Relaxed structures: Sr2AuAl7

In Sr2AuAl7, one Al atom in 28 (site 1 of 5) was replaced by Ni, Zn or Ga. All runs used one cell of 40 atoms, in which the atoms and the lattice relaxed.

Sr2AuAl7 (P4mm), relaxed in r2SCAN+rVV10:
{"group": "P4mm", "cell": {"a": 4.34, "c": 11.422}, "sites": [["Al", "1a", 0, 0, 0.1094], ["Al", "1a", 0, 0, 0.8794], ["Al", "1b", 0.5, 0.5, 0.6], ["Al", "2c", 0, 0.5, 0.2491], ["Al", "2c", 0, 0.5, 0.7418], ["Au", "1b", 0.5, 0.5, 0.3757], ["Sr", "1a", 0, 0, 0.4941], ["Sr", "1b", 0.5, 0.5, 0.9977]]}

Ni substituting for Al (site 1 of 5) in Sr2AuAl7 (P4mm), 1 in 28, relaxed in r2SCAN:
{"group": "I4mm", "cell": {"a": 8.657, "c": 22.898}, "sites": [["Al", "2a", 0, 0, 0.7004], ["Al", "4b", 0, 0.5, 0.1983], ["Al", "8c", 0.2488, 0.2488, 0.0607], ["Al", "8c", 0.2499, 0.2499, 0.9453], ["Al", "8d", 0, 0.2346, 0.1322], ["Al", "8d", 0, 0.249, 0.629], ["Al", "8d", 0, 0.2497, 0.8754], ["Al", "8d", 0, 0.2506, 0.3754], ["Au", "2a", 0, 0, 0.3107], ["Au", "2a", 0, 0, 0.8115], ["Au", "4b", 0, 0.5, 0.3115], ["Ni", "2a", 0, 0, 0.1896], ["Sr", "2a", 0, 0, 0.0026], ["Sr", "2a", 0, 0, 0.5013], ["Sr", "4b", 0, 0.5, 0.0031], ["Sr", "8c", 0.2451, 0.2451, 0.2526]]}

Ni substituting for Al (site 1 of 5) in Sr2AuAl7 (P4mm), 1 in 28, relaxed in PBEsol:
{"group": "I4mm", "cell": {"a": 8.602, "c": 22.748}, "sites": [["Al", "2a", 0, 0, 0.7009], ["Al", "4b", 0, 0.5, 0.1991], ["Al", "8c", 0.2485, 0.2485, 0.0604], ["Al", "8c", 0.2497, 0.2497, 0.4457], ["Al", "8d", 0, 0.2351, 0.1326], ["Al", "8d", 0, 0.2488, 0.3749], ["Al", "8d", 0, 0.2492, 0.6291], ["Al", "8d", 0, 0.2501, 0.8754], ["Au", "2a", 0, 0, 0.3086], ["Au", "2a", 0, 0, 0.8118], ["Au", "4b", 0, 0.5, 0.3116], ["Ni", "2a", 0, 0, 0.1908], ["Sr", "2a", 0, 0, 0.0024], ["Sr", "2a", 0, 0, 0.5017], ["Sr", "4b", 0, 0.5, 0.0029], ["Sr", "8c", 0.2456, 0.2456, 0.2521]]}

Ni substituting for Al (site 1 of 5) in Sr2AuAl7 (P4mm), 1 in 28, relaxed in r2SCAN+rVV10:
{"group": "I4mm", "cell": {"a": 8.63, "c": 22.845}, "sites": [["Al", "2a", 0, 0, 0.7005], ["Al", "4b", 0, 0.5, 0.1985], ["Al", "8c", 0.2487, 0.2487, 0.0606], ["Al", "8c", 0.2499, 0.2499, 0.9454], ["Al", "8d", 0, 0.2347, 0.1323], ["Al", "8d", 0, 0.2491, 0.629], ["Al", "8d", 0, 0.2497, 0.8754], ["Al", "8d", 0, 0.2501, 0.3753], ["Au", "2a", 0, 0, 0.31], ["Au", "2a", 0, 0, 0.8114], ["Au", "4b", 0, 0.5, 0.3114], ["Ni", "2a", 0, 0, 0.1901], ["Sr", "2a", 0, 0, 0.0025], ["Sr", "2a", 0, 0, 0.5013], ["Sr", "4b", 0, 0.5, 0.003], ["Sr", "8c", 0.2452, 0.2452, 0.2526]]}

Zn substituting for Al (site 1 of 5) in Sr2AuAl7 (P4mm), 1 in 28, relaxed in r2SCAN:
{"group": "I4mm", "cell": {"a": 8.678, "c": 22.953}, "sites": [["Al", "2a", 0, 0, 0.7001], ["Al", "4b", 0, 0.5, 0.1992], ["Al", "8c", 0.2495, 0.2495, 0.9453], ["Al", "8c", 0.2495, 0.2495, 0.0603], ["Al", "8d", 0, 0.2467, 0.1297], ["Al", "8d", 0, 0.2491, 0.6289], ["Al", "8d", 0, 0.2495, 0.8754], ["Al", "8d", 0, 0.2515, 0.3759], ["Au", "2a", 0, 0, 0.314], ["Au", "2a", 0, 0, 0.8117], ["Au", "4b", 0, 0.5, 0.3117], ["Sr", "2a", 0, 0, 0.0014], ["Sr", "2a", 0, 0, 0.5002], ["Sr", "4b", 0, 0.5, 0.0017], ["Sr", "8c", 0.2473, 0.2473, 0.2526], ["Zn", "2a", 0, 0, 0.1985]]}

Zn substituting for Al (site 1 of 5) in Sr2AuAl7 (P4mm), 1 in 28, relaxed in PBEsol:
{"group": "I4mm", "cell": {"a": 8.619, "c": 22.826}, "sites": [["Al", "2a", 0, 0, 0.7007], ["Al", "4b", 0, 0.5, 0.1998], ["Al", "8c", 0.2494, 0.2494, 0.06], ["Al", "8c", 0.2496, 0.2496, 0.9458], ["Al", "8d", 0, 0.2463, 0.1301], ["Al", "8d", 0, 0.2493, 0.629], ["Al", "8d", 0, 0.2498, 0.8753], ["Al", "8d", 0, 0.251, 0.3756], ["Au", "2a", 0, 0, 0.3133], ["Au", "2a", 0, 0, 0.8118], ["Au", "4b", 0, 0.5, 0.3117], ["Sr", "2a", 0, 0, 0.0012], ["Sr", "2a", 0, 0, 0.5005], ["Sr", "4b", 0, 0.5, 0.0017], ["Sr", "8c", 0.2475, 0.2475, 0.2521], ["Zn", "2a", 0, 0, 0.1991]]}

Zn substituting for Al (site 1 of 5) in Sr2AuAl7 (P4mm), 1 in 28, relaxed in r2SCAN+rVV10:
{"group": "I4mm", "cell": {"a": 8.651, "c": 22.905}, "sites": [["Al", "2a", 0, 0, 0.7003], ["Al", "4b", 0, 0.5, 0.1993], ["Al", "8c", 0.2495, 0.2495, 0.0602], ["Al", "8c", 0.2496, 0.2496, 0.9454], ["Al", "8d", 0, 0.2465, 0.1299], ["Al", "8d", 0, 0.2492, 0.629], ["Al", "8d", 0, 0.2496, 0.8753], ["Al", "8d", 0, 0.2513, 0.3758], ["Au", "2a", 0, 0, 0.3137], ["Au", "2a", 0, 0, 0.8116], ["Au", "4b", 0, 0.5, 0.3116], ["Sr", "2a", 0, 0, 0.0013], ["Sr", "2a", 0, 0, 0.5003], ["Sr", "4b", 0, 0.5, 0.0016], ["Sr", "8c", 0.2472, 0.2472, 0.2527], ["Zn", "2a", 0, 0, 0.1987]]}

Ga substituting for Al (site 1 of 5) in Sr2AuAl7 (P4mm), 1 in 28, relaxed in r2SCAN:
{"group": "I4mm", "cell": {"a": 8.694, "c": 22.901}, "sites": [["Al", "2a", 0, 0, 0.7001], ["Al", "4b", 0, 0.5, 0.1995], ["Al", "8c", 0.2497, 0.2497, 0.0605], ["Al", "8c", 0.2498, 0.2498, 0.9453], ["Al", "8d", 0, 0.2489, 0.1293], ["Al", "8d", 0, 0.2494, 0.6291], ["Al", "8d", 0, 0.25, 0.8754], ["Al", "8d", 0, 0.251, 0.3757], ["Au", "2a", 0, 0, 0.3137], ["Au", "2a", 0, 0, 0.8121], ["Au", "4b", 0, 0.5, 0.3119], ["Ga", "2a", 0, 0, 0.1986], ["Sr", "2a", 0, 0, 0.0011], ["Sr", "2a", 0, 0, 0.5015], ["Sr", "4b", 0, 0.5, 0.0013], ["Sr", "8c", 0.2481, 0.2481, 0.2525]]}

Ga substituting for Al (site 1 of 5) in Sr2AuAl7 (P4mm), 1 in 28, relaxed in PBEsol:
{"group": "I4mm", "cell": {"a": 8.639, "c": 22.763}, "sites": [["Al", "2a", 0, 0, 0.7008], ["Al", "4b", 0, 0.5, 0.2002], ["Al", "8c", 0.2496, 0.2496, 0.0602], ["Al", "8c", 0.2499, 0.2499, 0.9457], ["Al", "8d", 0, 0.2487, 0.1295], ["Al", "8d", 0, 0.2495, 0.6293], ["Al", "8d", 0, 0.2501, 0.8751], ["Al", "8d", 0, 0.2506, 0.3754], ["Au", "2a", 0, 0, 0.3132], ["Au", "2a", 0, 0, 0.8122], ["Au", "4b", 0, 0.5, 0.3119], ["Ga", "2a", 0, 0, 0.1994], ["Sr", "2a", 0, 0, 0.001], ["Sr", "2a", 0, 0, 0.5017], ["Sr", "4b", 0, 0.5, 0.0012], ["Sr", "8c", 0.2483, 0.2483, 0.252]]}

Ga substituting for Al (site 1 of 5) in Sr2AuAl7 (P4mm), 1 in 28, relaxed in r2SCAN+rVV10:
{"group": "I4mm", "cell": {"a": 8.666, "c": 22.86}, "sites": [["Al", "2a", 0, 0, 0.7003], ["Al", "4b", 0, 0.5, 0.1997], ["Al", "8c", 0.2497, 0.2497, 0.0604], ["Al", "8c", 0.2499, 0.2499, 0.9454], ["Al", "8d", 0, 0.2488, 0.1294], ["Al", "8d", 0, 0.2495, 0.6292], ["Al", "8d", 0, 0.25, 0.8753], ["Al", "8d", 0, 0.2508, 0.3756], ["Au", "2a", 0, 0, 0.3134], ["Au", "2a", 0, 0, 0.812], ["Au", "4b", 0, 0.5, 0.3118], ["Ga", "2a", 0, 0, 0.1989], ["Sr", "2a", 0, 0, 0.001], ["Sr", "2a", 0, 0, 0.5015], ["Sr", "4b", 0, 0.5, 0.0012], ["Sr", "8c", 0.2481, 0.2481, 0.2526]]}
